Relaxed structures: P63/mmc Cr2AlC(0001) on Fm-3m Cu(110)

5 cells of Cr2AlC(0001) on 4 of Cu(110), with [1-100] along [1-10]; the film is strained by +3.2% and +1.1% in the plane and −1.8% along its normal. The learned potential PET-MAD placed the film on the substrate, for up to three pairs of terminations. DFT then relaxed up to 6 Å on each side of the interface, with the rest of the substrate held and the rest of the film rigid, and the same atoms of each slab alone.

The interface (10 Al, 10 C, 20 Cr and 40 Cu atoms), relaxed in r2SCAN+rVV10:
80
Lattice="-5.0479 0 0 -2.5239 -7.1388 0 0 0 38.4" pbc="T T F"
Cu -6.306 -5.356 7.492
Cu -3.782 -5.356 7.492
Cu -3.782 -1.787 7.492
Cu -1.258 -1.787 7.492
Cu -5.044 -3.571 8.627
Cu -2.52 -3.571 8.627
Cu -5.044 -0.002 8.627
Cu -2.52 -0.002 8.627
Cu -6.305 -5.354 9.925
Cu -3.781 -5.354 9.925
Cu -3.781 -1.784 9.925
Cu -1.257 -1.784 9.925
Cu -5.046 -3.57 11.16
Cu -2.523 -3.57 11.16
Cu -5.046 0 11.16
Cu -2.523 0 11.16
Cu -6.31 -5.354 12.398
Cu -3.786 -5.354 12.398
Cu -3.786 -1.785 12.398
Cu -1.262 -1.785 12.398
Cu -2.533 -7.137 13.674
Cu -5.054 -3.568 13.673
Cu -2.532 -3.569 13.672
Cu -2.527 -0.001 13.673
Cu -6.324 -5.353 14.94
Cu -3.802 -1.784 14.943
Cu -3.799 -5.355 14.958
Cu -1.275 -1.785 14.953
Cu -5.075 -7.133 16.179
Cu -2.54 -7.136 16.182
Cu -5.069 -3.577 16.178
Cu -2.543 -3.568 16.179
Cu -3.814 -5.368 17.545
Cu -6.342 -5.341 17.493
Cu -3.816 -1.809 17.491
Cu -1.291 -1.757 17.515
Cu -5.094 -3.562 18.633
Cu -2.546 -3.56 18.635
Cu -5.043 -0.008 18.642
Cu -2.589 -0.005 18.632
Cr -6.306 -5.554 20.511
Cr -3.794 -1.316 20.535
Cr -3.818 -4.17 20.618
Cr -1.292 -2.681 20.588
Cr -3.82 -6.989 20.656
C -5.52 -7.002 21.58
C -2.942 -5.57 21.582
C -5.508 -4.13 21.587
C -2.974 -2.729 21.59
C -5.474 -1.276 21.584
Cr -7.15 -6.993 22.631
Cr -4.67 -5.566 22.647
Cr -2.115 -4.148 22.637
Cr -4.649 -2.708 22.637
Cr -2.139 -1.291 22.643
Al -3.796 -6.998 24.707
Al -6.326 -5.573 24.711
Al -3.8 -4.137 24.709
Al -1.274 -2.719 24.71
Al -3.803 -1.283 24.711
Cr -7.173 -6.996 26.765
Cr -4.649 -5.568 26.765
Cr -2.125 -4.141 26.765
Cr -4.649 -2.713 26.765
Cr -2.125 -1.285 26.765
C -5.495 -6.996 27.825
C -2.971 -5.568 27.825
C -5.495 -4.14 27.825
C -2.971 -2.713 27.825
C -5.495 -1.285 27.825
Cr -3.816 -6.996 28.857
Cr -6.339 -5.568 28.857
Cr -3.815 -4.14 28.857
Cr -1.292 -2.712 28.857
Cr -3.815 -1.285 28.857
Al -7.178 -6.994 30.999
Al -4.654 -5.566 30.999
Al -2.13 -4.139 30.999
Al -4.654 -2.711 30.999
Al -2.13 -1.283 30.999

The strained slab of P63/mmc Cr2AlC(0001) alone (10 Al, 10 C and 20 Cr atoms), relaxed in r2SCAN+rVV10:
40
Lattice="-5.0479 0 0 -2.5239 -7.1388 0 0 0 24" pbc="T T F"
Cr -3.834 -6.999 6.801
Cr -6.358 -5.572 6.801
Cr -3.834 -4.144 6.801
Cr -1.31 -2.716 6.801
Cr -3.834 -1.288 6.801
C -5.516 -6.997 7.779
C -2.992 -5.569 7.779
C -5.516 -4.141 7.779
C -2.992 -2.714 7.779
C -0.468 -1.286 7.779
Cr -7.198 -6.994 8.85
Cr -4.675 -5.566 8.85
Cr -2.151 -4.138 8.85
Cr -4.675 -2.711 8.85
Cr -2.151 -1.283 8.85
Al -3.823 -6.998 10.919
Al -6.347 -5.571 10.919
Al -3.823 -4.143 10.919
Al -1.299 -2.715 10.919
Al -3.823 -1.287 10.919
Cr -7.195 -7.001 12.977
Cr -4.671 -5.574 12.977
Cr -2.147 -4.146 12.977
Cr -4.671 -2.718 12.977
Cr -2.147 -1.29 12.977
C -5.518 -7.001 14.038
C -2.994 -5.573 14.038
C -5.518 -4.146 14.038
C -2.994 -2.718 14.038
C -0.47 -1.29 14.038
Cr -3.838 -7.001 15.07
Cr -6.362 -5.573 15.07
Cr -3.838 -4.145 15.07
Cr -1.314 -2.718 15.07
Cr -3.838 -1.29 15.07
Al -7.201 -6.999 17.212
Al -4.677 -5.572 17.212
Al -2.153 -4.144 17.212
Al -4.677 -2.716 17.212
Al -2.153 -1.288 17.212

The interface (10 Al, 10 C, 20 Cr and 40 Cu atoms), relaxed in r2SCAN+rVV10:
80
Lattice="-5.0479 0 0 -2.5239 -7.1388 0 0 0 38.4" pbc="T T F"
Cu -6.306 -5.356 7.559
Cu -3.782 -5.356 7.559
Cu -3.782 -1.787 7.559
Cu -1.258 -1.787 7.559
Cu -5.044 -3.571 8.694
Cu -2.52 -3.571 8.694
Cu -5.044 -0.002 8.694
Cu -2.52 -0.002 8.694
Cu -6.305 -5.354 9.992
Cu -3.781 -5.354 9.992
Cu -3.781 -1.784 9.992
Cu -1.257 -1.784 9.992
Cu -5.046 -3.57 11.227
Cu -2.523 -3.57 11.227
Cu -5.046 0 11.227
Cu -2.523 0 11.227
Cu -6.31 -5.354 12.465
Cu -3.786 -5.354 12.465
Cu -3.786 -1.785 12.465
Cu -1.262 -1.785 12.465
Cu -5.054 -7.136 13.731
Cu -2.526 -7.138 13.727
Cu -5.051 -3.57 13.723
Cu -2.529 -3.569 13.732
Cu -3.791 -5.36 15.003
Cu -6.323 -5.347 14.998
Cu -3.79 -1.785 14.999
Cu -1.275 -1.78 14.998
Cu -5.067 -7.123 16.234
Cu -5.059 -3.569 16.207
Cu -2.54 -3.571 16.244
Cu -0.01 -0.008 16.225
Cu -6.324 -5.362 17.535
Cu -3.802 -5.348 17.54
Cu -3.803 -1.782 17.537
Cu -1.275 -1.774 17.511
Cu -2.544 -7.093 18.71
Cu -5.098 -3.571 18.658
Cu -2.52 -3.546 18.744
Cu -2.524 -0.057 18.734
Al -1.306 -1.959 20.396
Al -6.359 -4.939 20.471
Al -3.855 -6.256 20.637
Al -3.919 -3.435 20.709
Al -3.881 -0.616 20.687
Cr -7.267 -6.282 22.635
Cr -4.755 -4.878 22.623
Cr -2.215 -3.437 22.613
Cr -4.759 -2.005 22.622
Cr -2.217 -0.595 22.631
C -5.587 -6.305 23.67
C -3.067 -4.859 23.662
C -5.591 -3.442 23.662
C -3.068 -2.019 23.659
C -0.539 -0.578 23.671
Cr -3.91 -6.293 24.715
Cr -6.434 -4.866 24.712
Cr -3.91 -3.44 24.707
Cr -1.387 -2.016 24.711
Cr -3.909 -0.59 24.713
Al -2.237 -6.298 26.773
Al -4.761 -4.87 26.773
Al -2.237 -3.443 26.773
Al -4.761 -2.015 26.773
Al -2.237 -0.587 26.773
Cr -3.91 -6.296 28.849
Cr -6.434 -4.868 28.849
Cr -3.91 -3.441 28.849
Cr -1.386 -2.013 28.849
Cr -3.91 -0.585 28.849
C -5.592 -6.297 29.924
C -3.068 -4.869 29.924
C -5.592 -3.441 29.924
C -3.068 -2.014 29.924
C -0.544 -0.586 29.924
Cr -7.268 -6.298 30.889
Cr -4.744 -4.871 30.889
Cr -2.22 -3.443 30.889
Cr -4.744 -2.015 30.889
Cr -2.22 -0.587 30.889

The strained slab of P63/mmc Cr2AlC(0001) alone (10 Al, 10 C and 20 Cr atoms), relaxed in r2SCAN+rVV10:
40
Lattice="-5.0479 0 0 -2.5239 -7.1388 0 0 0 24" pbc="T T F"
Al -3.907 -6.295 6.904
Al -6.429 -4.872 6.903
Al -3.906 -3.44 6.903
Al -1.383 -2.017 6.904
Al -3.904 -0.586 6.903
Cr -7.269 -6.291 8.943
Cr -4.745 -4.863 8.944
Cr -2.221 -3.436 8.944
Cr -4.745 -2.007 8.944
Cr -2.221 -0.58 8.943
C -5.59 -6.293 9.99
C -3.066 -4.866 9.99
C -5.59 -3.437 9.99
C -3.066 -2.01 9.99
C -0.542 -0.582 9.99
Cr -3.911 -6.293 11.036
Cr -6.434 -4.866 11.036
Cr -3.91 -3.438 11.036
Cr -1.387 -2.01 11.036
Cr -3.91 -0.582 11.037
Al -2.236 -6.296 13.095
Al -4.759 -4.868 13.095
Al -2.236 -3.44 13.095
Al -4.759 -2.013 13.095
Al -2.236 -0.585 13.095
Cr -3.909 -6.294 15.17
Cr -6.433 -4.866 15.17
Cr -3.909 -3.438 15.17
Cr -1.385 -2.011 15.17
Cr -3.909 -0.583 15.17
C -5.591 -6.295 16.246
C -3.067 -4.867 16.246
C -5.591 -3.439 16.246
C -3.067 -2.011 16.246
C -0.543 -0.584 16.246
Cr -7.267 -6.296 17.211
Cr -4.743 -4.868 17.211
Cr -2.219 -3.441 17.211
Cr -4.743 -2.013 17.211
Cr -2.219 -0.585 17.211
